Relaxed surfaces of YNi2Zn3 (P6/mmm)

Miller indices refer to the conventional cell with roughly a = 8.7 Å, c = 4.1 Å. A slab's termination, or an adsorbate's site, needn't be the most stable one. Unless it was free, the lattice is the bulk crystal's, which may come from another functional.

A (10-10) slab with N added as an adsorbate (1 N, 12 Ni, 6 Y and 18 Zn atoms), relaxed in RPBE with the first 22 atoms held:
37
Lattice="8.2924 0 0 0 9.0094 0 0 0 23.1023" pbc="T T F"
Zn 0 6.842 6.399
Zn 4.146 6.842 6.399
Ni 0 4.488 7.629
Ni 4.146 4.488 7.629
Y 2.073 0.005 7.873
Y 6.219 0.005 7.873
Zn 2.073 3.161 7.943
Zn 6.219 3.161 7.943
Zn 2.073 5.778 7.998
Zn 6.219 5.778 7.998
Ni 0 2.015 8.741
Ni 4.146 2.015 8.741
Ni 0 7.016 8.782
Ni 4.146 7.016 8.782
Zn 0 0.013 10.301
Zn 4.146 0.013 10.301
Zn 2.073 1.856 10.301
Zn 6.219 1.856 10.301
Y 0 4.456 10.301
Y 4.146 4.456 10.301
Zn 2.073 7.138 10.301
Zn 6.219 7.138 10.301
Ni 0 2.096 11.746
Ni 4.146 2.037 11.773
Ni 0 7.009 11.761
Ni 4.146 6.981 11.787
Zn 2.096 3.13 12.628
Zn 6.196 3.13 12.628
Zn 2.06 5.713 12.578
Zn 6.232 5.713 12.578
Y 1.889 9.003 12.882
Y 6.403 9.003 12.882
Ni 0 4.332 13.04
Ni 4.146 4.446 12.99
N 0 8.29 13.637
Zn 0 6.431 14.217
Zn 4.146 6.778 14.151

A (10-10) slab with N added as an adsorbate (1 N, 12 Ni, 6 Y and 18 Zn atoms), relaxed in RPBE with the first 22 atoms held:
37
Lattice="8.2924 0 0 0 9.0094 0 0 0 23.1023" pbc="T T F"
Zn 0 6.842 6.399
Zn 4.146 6.842 6.399
Ni 0 4.488 7.629
Ni 4.146 4.488 7.629
Y 2.073 0.005 7.873
Y 6.219 0.005 7.873
Zn 2.073 3.161 7.943
Zn 6.219 3.161 7.943
Zn 2.073 5.778 7.998
Zn 6.219 5.778 7.998
Ni 0 2.015 8.741
Ni 4.146 2.015 8.741
Ni 0 7.016 8.782
Ni 4.146 7.016 8.782
Zn 0 0.013 10.301
Zn 4.146 0.013 10.301
Zn 2.073 1.856 10.301
Zn 6.219 1.856 10.301
Y 0 4.456 10.301
Y 4.146 4.456 10.301
Zn 2.073 7.138 10.301
Zn 6.219 7.138 10.301
Ni 4.146 2.046 11.796
Ni 4.144 6.966 11.797
Ni 0 1.975 11.963
Ni 0.001 7.078 11.995
N 0.002 0.039 12.477
Zn 2.079 3.166 12.623
Zn 6.212 3.164 12.623
Zn 2.059 5.771 12.611
Zn 6.23 5.767 12.597
Y 2.15 0 12.854
Ni -0.001 4.437 12.947
Y 6.147 9.008 12.857
Ni 4.146 4.469 12.977
Zn 4.157 6.761 14.208
Zn 8.259 6.462 14.395

A (10-10) slab (12 Ni, 6 Y and 18 Zn atoms), relaxed in RPBE with the first 22 atoms held:
36
Lattice="8.2924 0 0 0 9.0094 0 0 0 23.1023" pbc="T T F"
Zn 0 6.842 6.399
Zn 4.146 6.842 6.399
Ni 0 4.488 7.629
Ni 4.146 4.488 7.629
Y 2.073 0.005 7.873
Y 6.219 0.005 7.873
Zn 2.073 3.161 7.943
Zn 6.219 3.161 7.943
Zn 2.073 5.778 7.998
Zn 6.219 5.778 7.998
Ni 0 2.015 8.741
Ni 4.146 2.015 8.741
Ni 0 7.016 8.782
Ni 4.146 7.016 8.782
Zn 0 0.013 10.301
Zn 4.146 0.013 10.301
Zn 2.073 1.856 10.301
Zn 6.219 1.856 10.301
Y 0 4.456 10.301
Y 4.146 4.456 10.301
Zn 2.073 7.138 10.301
Zn 6.219 7.138 10.301
Ni 0 2.017 11.849
Ni 4.146 2.017 11.847
Ni 0 7.017 11.817
Ni 4.146 7.013 11.814
Zn 2.072 5.777 12.609
Zn 6.22 5.777 12.609
Y 2.074 0.004 12.73
Y 6.218 0.004 12.73
Zn 2.074 3.159 12.662
Zn 6.218 3.159 12.662
Ni 0 4.481 12.971
Ni 4.146 4.487 12.973
Zn 0 6.862 14.211
Zn 4.146 6.862 14.208

A (30-31) slab (48 Ni, 24 Y and 72 Zn atoms), relaxed in RPBE:
144
Lattice="9.0094 0 0 0 29.3662 0 0 0 24.1128" pbc="T T F"
Y 4.505 14.607 7.891
Zn 4.505 29.337 7.878
Ni 4.505 9.7 8.293
Ni 0 24.384 8.321
Zn 3.102 11.746 8.395
Zn 5.908 11.746 8.395
Zn 1.391 26.425 8.447
Zn 7.618 26.425 8.447
Zn 1.954 16.448 8.646
Zn 7.055 16.448 8.646
Zn 2.669 1.785 8.669
Zn 6.34 1.785 8.669
Zn 2.158 9.224 8.705
Zn 6.852 9.224 8.705
Zn 2.344 23.871 8.706
Zn 6.666 23.871 8.706
Ni 2.503 4.322 8.783
Ni 6.507 4.322 8.783
Ni 2.017 18.99 8.798
Ni 6.993 18.99 8.798
Zn 1.31 6.501 8.902
Zn 7.699 6.501 8.902
Y 4.505 6.799 8.912
Y 0 11.78 8.917
Ni 2.086 13.935 8.946
Ni 6.924 13.935 8.946
Zn 3.197 21.171 8.917
Zn 5.812 21.171 8.917
Y 0 21.464 8.922
Y 4.505 26.433 9.004
Ni 2.484 28.58 8.974
Ni 6.525 28.58 8.974
Ni 0 8.534 9.62
Ni 4.505 23.216 9.636
Y 0 3.602 9.741
Zn 0 18.127 9.843
Y 4.505 18.264 9.796
Zn 4.505 3.485 9.897
Ni 0 27.864 9.987
Ni 4.505 13.123 10.089
Zn 1.285 0.561 10.637
Zn 7.725 0.561 10.637
Zn 3.204 15.235 10.712
Zn 5.806 15.235 10.712
Ni 2.493 7.819 10.786
Ni 6.516 7.819 10.786
Ni 2.015 22.499 10.8
Ni 6.995 22.499 10.8
Y 4.505 10.141 10.929
Y 0 15.077 10.898
Y 4.505 0.348 10.958
Ni 2.413 2.765 10.987
Ni 6.597 2.765 10.987
Zn 2.616 5.316 10.975
Zn 6.394 5.316 10.975
Zn 2.268 12.602 11.021
Zn 6.741 12.602 11.021
Ni 2.049 17.454 11.018
Ni 6.96 17.454 11.018
Zn 1.885 19.992 10.989
Zn 7.124 19.992 10.989
Y 0 24.855 10.953
Zn 2.211 27.293 11.048
Zn 6.799 27.293 11.048
Zn 1.296 9.99 11.244
Zn 7.713 9.99 11.244
Zn 3.212 24.654 11.28
Zn 5.798 24.654 11.28
Ni 0 12.074 11.805
Ni 4.505 26.718 11.897
Y 0 7.033 12.054
Zn 4.505 7.026 12.053
Zn 0 21.706 12.06
Y 4.505 21.699 12.059
Ni 0 2.014 12.216
Ni 4.505 16.658 12.308
Zn 1.293 4.078 12.833
Zn 7.716 4.078 12.833
Zn 3.209 18.743 12.869
Zn 5.801 18.743 12.869
Zn 2.294 1.439 13.065
Zn 6.715 1.439 13.065
Zn 2.62 8.74 13.124
Zn 6.39 8.74 13.124
Ni 2.456 11.279 13.095
Ni 6.554 11.279 13.095
Zn 2.236 16.13 13.091
Zn 6.773 16.13 13.091
Zn 1.889 23.416 13.138
Zn 7.12 23.416 13.138
Ni 2.092 25.967 13.126
Ni 6.917 25.967 13.126
Y 4.505 3.877 13.16
Y 4.505 13.655 13.214
Y 0 18.592 13.184
Y 0 28.385 13.154
Ni 2.49 6.234 13.312
Ni 6.519 6.234 13.312
Ni 2.012 20.914 13.327
Ni 6.998 20.914 13.327
Zn 1.301 13.497 13.401
Zn 7.708 13.497 13.401
Zn 3.22 28.172 13.476
Zn 5.789 28.172 13.476
Ni 0 15.609 14.024
Ni 4.505 0.869 14.126
Zn 0 25.248 14.216
Y 0 10.468 14.317
Zn 4.505 10.606 14.27
Y 4.505 25.131 14.372
Ni 0 5.517 14.477
Ni 4.505 20.198 14.492
Ni 2.021 0.152 15.139
Ni 6.989 0.152 15.139
Y 0 2.299 15.109
Y 4.505 7.268 15.191
Zn 1.308 7.562 15.196
Zn 7.702 7.562 15.196
Ni 2.419 14.798 15.167
Ni 6.59 14.798 15.167
Y 4.505 16.953 15.196
Y 0 21.934 15.201
Zn 3.194 22.232 15.211
Zn 5.815 22.232 15.211
Ni 2.488 9.743 15.315
Ni 6.521 9.743 15.315
Ni 2.002 24.41 15.329
Ni 7.008 24.41 15.329
Zn 2.161 4.861 15.407
Zn 6.848 4.861 15.407
Zn 2.347 19.509 15.408
Zn 6.662 19.509 15.408
Zn 1.836 26.948 15.444
Zn 7.174 26.948 15.444
Zn 2.55 12.284 15.467
Zn 6.459 12.284 15.467
Zn 3.113 2.308 15.666
Zn 5.896 2.308 15.666
Zn 1.403 16.986 15.718
Zn 7.606 16.986 15.718
Ni 4.505 4.349 15.791
Ni 0 19.033 15.82
Y 0 14.125 16.222
Zn 0 28.761 16.235

A (30-31) slab with N added as an adsorbate (1 N, 48 Ni, 24 Y and 72 Zn atoms), relaxed in RPBE with the first 84 atoms held:
145
Lattice="9.0094 0 0 0 29.3662 0 0 0 24.1128" pbc="T T F"
Y 4.505 14.607 6.641
Zn 4.505 29.337 6.628
Ni 4.505 9.7 7.043
Zn 3.102 11.746 7.145
Zn 5.908 11.746 7.145
Ni 0 24.384 7.071
Zn 1.391 26.425 7.197
Zn 7.618 26.425 7.197
Zn 2.669 1.785 7.419
Zn 6.34 1.785 7.419
Zn 1.954 16.448 7.396
Zn 7.055 16.448 7.396
Ni 2.503 4.322 7.533
Ni 6.507 4.322 7.533
Zn 2.158 9.224 7.455
Zn 6.852 9.224 7.455
Ni 2.017 18.99 7.548
Ni 6.993 18.99 7.548
Zn 2.344 23.871 7.456
Zn 6.666 23.871 7.456
Zn 1.31 6.501 7.652
Zn 7.699 6.501 7.652
Y 4.505 6.799 7.662
Y 0 11.78 7.667
Ni 2.086 13.935 7.696
Ni 6.924 13.935 7.696
Zn 3.197 21.171 7.667
Zn 5.812 21.171 7.667
Y 0 21.464 7.672
Ni 2.484 28.58 7.724
Ni 6.525 28.58 7.724
Y 4.505 26.433 7.754
Ni 0 8.534 8.37
Ni 4.505 23.216 8.386
Y 0 3.602 8.491
Y 4.505 18.264 8.546
Zn 4.505 3.485 8.647
Zn 0 18.127 8.593
Ni 0 27.864 8.737
Ni 4.505 13.123 8.839
Zn 1.285 0.561 9.387
Zn 7.725 0.561 9.387
Ni 2.493 7.819 9.536
Ni 6.516 7.819 9.536
Zn 3.204 15.235 9.462
Zn 5.806 15.235 9.462
Y 0 15.077 9.648
Ni 2.015 22.499 9.55
Ni 6.995 22.499 9.55
Y 4.505 0.348 9.708
Ni 2.413 2.765 9.737
Ni 6.597 2.765 9.737
Zn 2.616 5.316 9.725
Zn 6.394 5.316 9.725
Y 4.505 10.141 9.679
Zn 1.885 19.992 9.739
Zn 7.124 19.992 9.739
Y 0 24.855 9.703
Zn 2.268 12.602 9.771
Zn 6.741 12.602 9.771
Ni 2.049 17.454 9.768
Ni 6.96 17.454 9.768
Zn 2.211 27.293 9.798
Zn 6.799 27.293 9.798
Zn 1.296 9.99 9.994
Zn 7.713 9.99 9.994
Zn 3.212 24.654 10.03
Zn 5.798 24.654 10.03
Ni 0 12.074 10.555
Ni 4.505 26.718 10.647
Y 0 7.033 10.804
Zn 4.505 7.026 10.803
Zn 0 21.706 10.81
Y 4.505 21.699 10.809
Ni 0 2.014 10.966
Ni 4.505 16.658 11.058
Zn 1.293 4.078 11.583
Zn 7.716 4.078 11.583
Zn 3.209 18.743 11.619
Zn 5.801 18.743 11.619
Ni 2.456 11.279 11.845
Ni 6.554 11.279 11.845
Ni 2.092 25.967 11.876
Ni 6.917 25.967 11.876
Zn 2.294 1.442 11.814
Zn 6.716 1.442 11.814
Y 4.505 3.881 11.912
Zn 2.622 8.732 11.871
Zn 6.387 8.732 11.871
Zn 2.198 16.12 11.851
Zn 6.812 16.12 11.851
Y 0 18.603 11.929
Zn 1.88 23.414 11.891
Zn 7.129 23.414 11.891
Y 0 28.388 11.9
Y 4.505 13.662 11.983
Ni 2.492 6.229 12.065
Ni 6.518 6.229 12.065
Ni 2.017 20.913 12.078
Ni 6.992 20.913 12.078
Zn 1.308 13.491 12.201
Zn 7.701 13.491 12.201
Zn 3.218 28.17 12.22
Zn 5.792 28.17 12.22
Ni 4.505 0.863 12.87
Ni 0 15.543 12.858
Zn 4.505 10.57 13.024
Zn 0 25.247 12.969
Y 0 10.419 13.072
Y 4.505 25.112 13.113
Ni 0 5.49 13.226
Ni 4.505 20.213 13.24
Ni 2.017 0.149 13.885
Ni 6.992 0.149 13.885
Y 0 2.303 13.859
Y 4.505 7.262 13.952
Zn 1.303 7.527 13.958
Zn 7.706 7.527 13.958
Ni 2.615 14.753 13.964
N 4.505 14.806 13.993
Ni 6.394 14.753 13.964
Y 4.505 17.031 13.953
Y 0 21.924 13.953
Zn 3.193 22.233 13.973
Zn 5.817 22.233 13.973
Ni 2.497 9.686 14.074
Ni 6.513 9.686 14.074
Ni 2.004 24.412 14.084
Ni 7.005 24.412 14.084
Zn 2.161 4.846 14.155
Zn 6.849 4.846 14.155
Zn 2.419 12.167 14.235
Zn 6.59 12.167 14.235
Zn 2.337 19.51 14.16
Zn 6.673 19.51 14.16
Zn 1.844 26.948 14.191
Zn 7.166 26.948 14.191
Zn 3.119 2.296 14.423
Zn 5.891 2.296 14.423
Zn 1.394 16.947 14.424
Zn 7.615 16.947 14.424
Ni 4.505 4.34 14.542
Ni 0 19.013 14.559
Y 0 14.054 15.002
Zn 0 28.761 14.987

A (30-31) slab with N added as an adsorbate (1 N, 48 Ni, 24 Y and 72 Zn atoms), relaxed in RPBE with the first 84 atoms held:
145
Lattice="9.0094 0 0 0 29.3662 0 0 0 24.1128" pbc="T T F"
Y 4.505 14.607 6.641
Zn 4.505 29.337 6.628
Ni 4.505 9.7 7.043
Zn 3.102 11.746 7.145
Zn 5.908 11.746 7.145
Ni 0 24.384 7.071
Zn 1.391 26.425 7.197
Zn 7.618 26.425 7.197
Zn 2.669 1.785 7.419
Zn 6.34 1.785 7.419
Zn 1.954 16.448 7.396
Zn 7.055 16.448 7.396
Ni 2.503 4.322 7.533
Ni 6.507 4.322 7.533
Zn 2.158 9.224 7.455
Zn 6.852 9.224 7.455
Ni 2.017 18.99 7.548
Ni 6.993 18.99 7.548
Zn 2.344 23.871 7.456
Zn 6.666 23.871 7.456
Zn 1.31 6.501 7.652
Zn 7.699 6.501 7.652
Y 4.505 6.799 7.662
Y 0 11.78 7.667
Ni 2.086 13.935 7.696
Ni 6.924 13.935 7.696
Zn 3.197 21.171 7.667
Zn 5.812 21.171 7.667
Y 0 21.464 7.672
Ni 2.484 28.58 7.724
Ni 6.525 28.58 7.724
Y 4.505 26.433 7.754
Ni 0 8.534 8.37
Ni 4.505 23.216 8.386
Y 0 3.602 8.491
Y 4.505 18.264 8.546
Zn 4.505 3.485 8.647
Zn 0 18.127 8.593
Ni 0 27.864 8.737
Ni 4.505 13.123 8.839
Zn 1.285 0.561 9.387
Zn 7.725 0.561 9.387
Ni 2.493 7.819 9.536
Ni 6.516 7.819 9.536
Zn 3.204 15.235 9.462
Zn 5.806 15.235 9.462
Y 0 15.077 9.648
Ni 2.015 22.499 9.55
Ni 6.995 22.499 9.55
Y 4.505 0.348 9.708
Ni 2.413 2.765 9.737
Ni 6.597 2.765 9.737
Zn 2.616 5.316 9.725
Zn 6.394 5.316 9.725
Y 4.505 10.141 9.679
Zn 1.885 19.992 9.739
Zn 7.124 19.992 9.739
Y 0 24.855 9.703
Zn 2.268 12.602 9.771
Zn 6.741 12.602 9.771
Ni 2.049 17.454 9.768
Ni 6.96 17.454 9.768
Zn 2.211 27.293 9.798
Zn 6.799 27.293 9.798
Zn 1.296 9.99 9.994
Zn 7.713 9.99 9.994
Zn 3.212 24.654 10.03
Zn 5.798 24.654 10.03
Ni 0 12.074 10.555
Ni 4.505 26.718 10.647
Y 0 7.033 10.804
Zn 4.505 7.026 10.803
Zn 0 21.706 10.81
Y 4.505 21.699 10.809
Ni 0 2.014 10.966
Ni 4.505 16.658 11.058
Zn 1.293 4.078 11.583
Zn 7.716 4.078 11.583
Zn 3.209 18.743 11.619
Zn 5.801 18.743 11.619
Ni 2.456 11.279 11.845
Ni 6.554 11.279 11.845
Ni 2.092 25.967 11.876
Ni 6.917 25.967 11.876
Zn 2.294 1.443 11.813
Zn 6.718 1.442 11.814
Zn 6.824 16.096 11.849
Zn 2.193 16.157 11.821
Y 4.504 3.885 11.906
Zn 6.364 8.743 11.874
Y 4.552 13.672 11.943
Y 9.008 18.577 11.94
Zn 1.884 23.41 11.89
Zn 7.129 23.41 11.891
Y 0.001 28.389 11.902
Zn 2.616 8.784 11.96
Ni 6.517 6.237 12.065
Ni 2.48 6.259 12.056
Zn 1.361 13.504 12.107
Ni 2.013 20.906 12.082
Ni 6.997 20.905 12.084
Zn 7.739 13.451 12.181
Zn 3.218 28.171 12.221
Zn 5.792 28.17 12.222
Ni 4.506 0.864 12.871
Zn 4.448 10.536 13.026
Ni 0.027 15.476 12.952
Zn 0 25.243 12.97
Y 8.905 10.458 13.149
Y 4.505 25.11 13.111
Ni 0.011 5.526 13.223
Ni 4.508 20.188 13.242
Ni 2.502 14.854 13.838
Ni 2.02 0.154 13.885
Ni 6.993 0.15 13.885
Y 0.005 2.312 13.854
Y 4.502 7.28 13.938
Zn 1.306 7.604 13.924
Ni 6.652 14.733 13.926
Y 4.547 16.901 13.919
Zn 7.687 7.542 13.962
Y 0.001 21.915 13.953
Zn 3.195 22.225 13.967
Zn 5.817 22.222 13.972
Zn 2.172 4.87 14.14
Zn 6.856 4.862 14.149
Ni 6.416 9.673 14.105
Ni 2.005 24.406 14.083
Ni 7.006 24.404 14.084
Ni 2.293 9.966 14.181
Zn 6.246 12.264 14.224
Zn 2.927 12.436 14.169
Zn 2.349 19.506 14.164
Zn 6.672 19.5 14.164
Zn 1.844 26.947 14.19
Zn 7.167 26.945 14.19
Zn 3.121 2.309 14.412
Zn 5.898 2.308 14.41
Ni 4.511 4.352 14.532
Zn 7.653 16.93 14.463
Zn 1.413 16.956 14.464
Ni 0.005 18.999 14.575
N 1.149 11.504 14.713
Zn 0.003 28.765 14.984
Y 0.282 13.433 15.055

A (21-31) slab with N added as an adsorbate (1 N, 48 Ni, 24 Y and 72 Zn atoms), relaxed in RPBE with the first 96 atoms held:
145
Lattice="12.2447 0 0 1.0131 19.8094 0 0 0 24.9126" pbc="T T F"
Zn 10.787 2.035 6.55
Zn 4.444 2.195 6.605
Zn 8.641 3.926 6.788
Zn 8.988 13.804 6.84
Zn 6.265 19.366 7.011
Ni 2.901 0.441 7.19
Zn 5.982 9.687 7.154
Zn 9.544 6.293 7.28
Ni 8.012 8.231 7.337
Zn 9.943 16.193 7.26
Ni 8.375 18.086 7.348
Y 1.539 3.086 7.434
Y 1.918 13.082 7.425
Ni 4.094 11.288 7.452
Zn 12.795 16.01 7.532
Y 6.236 6.145 7.629
Zn 12.333 6.076 7.553
Y 6.671 15.92 7.605
Zn 2.816 6.002 7.668
Zn 3.271 15.806 7.677
Ni 1.966 17.991 7.652
Ni 10.882 4.158 7.776
Ni 1.436 8.044 7.833
Zn 6.878 12.52 7.855
Ni 11.241 14.068 7.862
Zn 6.598 2.911 8.003
Ni 4.31 4.105 8.066
Ni 4.629 13.699 8.097
Y 11.37 18.954 8.117
Ni 8.948 1.936 8.225
Y 10.944 9.026 8.167
Zn 3.839 8.524 8.298
Ni 9.456 11.944 8.312
Zn 4.28 18.163 8.427
Zn 1.913 10.27 8.644
Zn 1.099 0.299 8.804
Zn 7.243 0.263 8.789
Zn 7.907 10.113 8.908
Zn 11.811 11.962 9.022
Zn 11.276 2.11 9.187
Ni 6.12 8.377 9.341
Ni 6.603 18.24 9.271
Ni 11.282 16.335 9.473
Y 4.186 1.268 9.564
Ni 10.803 6.457 9.555
Zn 8.546 7.511 9.556
Zn 9.013 17.388 9.572
Ni 4.349 6.362 9.678
Ni 4.831 16.091 9.662
Zn 12.274 4.438 9.845
Y 4.842 11.185 9.865
Zn 12.732 14.312 9.854
Y 8.94 4.255 9.998
Zn 3.242 14.206 10.032
Y 9.442 14.155 10.019
Zn 2.869 4.323 10.075
Zn 6.177 13.986 10.089
Ni 1.35 2.334 10.198
Zn 5.604 4.147 10.176
Ni 1.837 12.198 10.177
Y 1.843 17.206 10.312
Ni 7.072 2.122 10.408
Y 1.467 7.286 10.391
Ni 7.657 12.013 10.406
Zn 9.327 0.971 10.505
Ni 12.386 10.03 10.495
Zn 9.954 10.86 10.535
Ni 11.7 0.124 10.628
Zn 6.583 6.442 10.899
Zn 7.042 16.317 10.854
Zn 4.934 18.167 11.147
Zn 10.647 8.32 11.222
Zn 11.034 18.144 11.191
Zn 4.503 8.297 11.266
Zn 1.84 0.213 11.514
Zn 2.395 10.147 11.559
Ni 8.968 6.531 11.784
Zn 11.341 5.684 11.908
Zn 11.728 15.604 11.877
Ni 9.296 16.434 11.918
Ni 1.351 4.532 12.004
Ni 1.78 14.451 12.006
Y 7.969 19.179 12.021
Y 7.594 9.258 12.101
Zn 2.82 2.508 12.236
Ni 7.073 4.32 12.214
Ni 7.6 14.267 12.236
Zn 5.555 2.332 12.338
Zn 3.259 12.478 12.324
Y 11.729 2.4 12.414
Zn 6.195 12.258 12.381
Y 12.24 12.309 12.393
Zn 8.394 2.217 12.568
Zn 8.949 12.152 12.558
Ni 4.074 0.293 12.735
Ni 4.606 10.373 12.75
Ni 9.867 0.2 12.85
Y 4.238 5.381 12.847
Zn 12.657 9.07 12.841
Y 4.705 15.188 12.831
Zn 13.128 18.932 12.848
Ni 10.382 10.12 12.94
Ni 3.297 18.062 13.047
Ni 2.814 8.2 13.121
Zn 9.387 4.546 13.224
Zn 9.854 14.491 13.387
Zn 1.167 6.374 13.622
Zn 7.31 6.354 13.596
Zn 1.586 16.296 13.604
Zn 7.676 16.269 13.72
Zn 5.141 8.292 13.969
Ni 12.178 14.511 14.127
Zn 5.612 18.097 14.063
Ni 11.703 4.709 14.191
Ni 4.115 2.578 14.343
Y 10.297 7.496 14.3
Ni 4.659 12.606 14.35
Y 10.724 17.447 14.26
Zn 1.819 3.745 14.41
Zn 2.295 13.679 14.421
Ni 10.414 12.375 14.538
Ni 9.788 2.5 14.632
Zn 5.616 0.702 14.75
Zn 6.178 10.631 14.704
Ni 7.965 18.428 14.701
Y 2.179 0.529 14.776
Zn 8.33 0.578 14.845
Ni 7.452 8.451 14.766
Y 2.714 10.46 14.815
Zn 8.851 10.453 14.879
Y 6.882 3.591 14.985
Y 7.437 13.473 15.039
N 5.36 14.164 14.98
Zn 11.11 0.369 15.134
Ni 0.999 8.334 15.067
Ni 1.407 18.256 15.073
Ni 5.515 6.23 15.227
Zn 11.687 10.24 15.163
Ni 5.72 15.929 15.225
Zn 3.147 7.091 15.396
Zn 3.535 17.098 15.395
Zn 12.022 2.729 15.631
Zn 12.565 12.614 15.648
Zn 3.975 4.474 15.816
Zn 9.869 4.617 15.872

A (21-31) slab with N added as an adsorbate (1 N, 48 Ni, 24 Y and 72 Zn atoms), relaxed in RPBE with the first 96 atoms held:
145
Lattice="12.2447 0 0 1.0131 19.8094 0 0 0 24.9126" pbc="T T F"
Zn 10.787 2.035 6.55
Zn 4.444 2.195 6.605
Zn 8.641 3.926 6.788
Zn 8.988 13.804 6.84
Zn 6.265 19.366 7.011
Ni 2.901 0.441 7.19
Zn 5.982 9.687 7.154
Zn 9.544 6.293 7.28
Ni 8.012 8.231 7.337
Zn 9.943 16.193 7.26
Ni 8.375 18.086 7.348
Y 1.539 3.086 7.434
Y 1.918 13.082 7.425
Ni 4.094 11.288 7.452
Zn 12.795 16.01 7.532
Y 6.236 6.145 7.629
Zn 12.333 6.076 7.553
Y 6.671 15.92 7.605
Zn 2.816 6.002 7.668
Zn 3.271 15.806 7.677
Ni 1.966 17.991 7.652
Ni 10.882 4.158 7.776
Ni 1.436 8.044 7.833
Zn 6.878 12.52 7.855
Ni 11.241 14.068 7.862
Zn 6.598 2.911 8.003
Ni 4.31 4.105 8.066
Ni 4.629 13.699 8.097
Y 11.37 18.954 8.117
Ni 8.948 1.936 8.225
Y 10.944 9.026 8.167
Zn 3.839 8.524 8.298
Ni 9.456 11.944 8.312
Zn 4.28 18.163 8.427
Zn 1.913 10.27 8.644
Zn 1.099 0.299 8.804
Zn 7.243 0.263 8.789
Zn 7.907 10.113 8.908
Zn 11.811 11.962 9.022
Zn 11.276 2.11 9.187
Ni 6.12 8.377 9.341
Ni 6.603 18.24 9.271
Ni 11.282 16.335 9.473
Y 4.186 1.268 9.564
Ni 10.803 6.457 9.555
Zn 8.546 7.511 9.556
Zn 9.013 17.388 9.572
Ni 4.349 6.362 9.678
Ni 4.831 16.091 9.662
Zn 12.274 4.438 9.845
Y 4.842 11.185 9.865
Zn 12.732 14.312 9.854
Y 8.94 4.255 9.998
Zn 3.242 14.206 10.032
Y 9.442 14.155 10.019
Zn 2.869 4.323 10.075
Zn 6.177 13.986 10.089
Ni 1.35 2.334 10.198
Zn 5.604 4.147 10.176
Ni 1.837 12.198 10.177
Y 1.843 17.206 10.312
Ni 7.072 2.122 10.408
Y 1.467 7.286 10.391
Ni 7.657 12.013 10.406
Zn 9.327 0.971 10.505
Ni 12.386 10.03 10.495
Zn 9.954 10.86 10.535
Ni 11.7 0.124 10.628
Zn 6.583 6.442 10.899
Zn 7.042 16.317 10.854
Zn 4.934 18.167 11.147
Zn 10.647 8.32 11.222
Zn 11.034 18.144 11.191
Zn 4.503 8.297 11.266
Zn 1.84 0.213 11.514
Zn 2.395 10.147 11.559
Ni 8.968 6.531 11.784
Zn 11.341 5.684 11.908
Zn 11.728 15.604 11.877
Ni 9.296 16.434 11.918
Ni 1.351 4.532 12.004
Ni 1.78 14.451 12.006
Y 7.969 19.179 12.021
Y 7.594 9.258 12.101
Zn 2.82 2.508 12.236
Ni 7.073 4.32 12.214
Ni 7.6 14.267 12.236
Zn 5.555 2.332 12.338
Zn 3.259 12.478 12.324
Y 11.729 2.4 12.414
Zn 6.195 12.258 12.381
Y 12.24 12.309 12.393
Zn 8.394 2.217 12.568
Zn 8.949 12.152 12.558
Ni 4.074 0.293 12.735
Ni 4.606 10.373 12.75
Y 4.239 5.376 12.847
Zn 12.671 9.067 12.842
Y 4.616 15.266 12.77
Ni 9.858 0.189 12.86
Ni 10.408 10.126 12.92
Zn 13.136 18.965 12.853
Ni 2.83 8.207 13.126
Ni 3.325 18.102 13.076
Zn 9.392 4.545 13.221
Zn 9.854 14.496 13.369
Zn 1.531 16.349 13.52
Zn 7.32 6.338 13.598
Zn 1.18 6.379 13.619
Zn 7.579 16.255 13.675
Zn 5.157 8.276 13.968
Ni 12.174 14.507 14.101
Zn 5.62 18.019 14.064
Ni 11.714 4.711 14.188
Y 10.73 17.433 14.248
Ni 4.115 2.559 14.346
Y 10.324 7.492 14.299
Zn 1.822 3.743 14.412
Ni 4.714 12.451 14.398
Ni 10.438 12.386 14.532
Zn 2.383 13.873 14.482
Ni 9.778 2.519 14.643
Ni 7.997 18.436 14.594
Ni 7.496 8.431 14.749
Zn 6.26 10.56 14.667
Y 2.181 0.524 14.788
Zn 5.614 0.682 14.755
Y 2.709 10.469 14.812
Zn 8.332 0.596 14.865
Zn 8.905 10.439 14.869
Y 6.884 3.582 14.99
Zn 11.085 0.385 15.148
Ni 1.019 8.339 15.07
Y 7.532 13.45 15.108
Ni 1.385 18.282 15.069
Ni 5.526 6.213 15.229
Zn 11.698 10.239 15.165
Zn 3.422 16.874 15.289
Zn 3.16 7.086 15.394
Ni 4.463 14.709 15.433
Zn 12.019 2.736 15.635
Zn 12.621 12.621 15.591
Zn 3.975 4.463 15.81
N 5.536 13.331 15.752
Zn 9.876 4.633 15.875
